Relaxed crystal structures

Ba4NdIr3O12 (C2/m), relaxed in r2SCAN:
{"group": "C2/m", "cell": {"a": 10.224, "b": 5.983, "c": 10.672, "beta": 111.85}, "sites": [["Ba", "4i", 0.1278, 0, 0.3892], ["Ba", "4i", 0.2761, 0, 0.8485], ["Nd", "2a", 0, 0, 0], ["Ir", "2d", 0, 0.5, 0.5], ["Ir", "4i", 0.43, 0, 0.2461], ["O", "4i", 0.2425, 0, 0.1121], ["O", "4i", 0.3751, 0, 0.6084], ["O", "8j", 0.0159, 0.2638, 0.8512], ["O", "8j", 0.1135, 0.2633, 0.6335]]}

Ba4LaO5 (I4/m), relaxed in r2SCAN:
{"group": "I4/m", "cell": {"a": 8.625, "c": 5.447}, "sites": [["Ba", "8h", 0.1002, 0.2998, 0], ["La", "2b", 0, 0, 0.5], ["O", "2a", 0, 0, 0], ["O", "8h", 0.0921, 0.2707, 0.5]]}
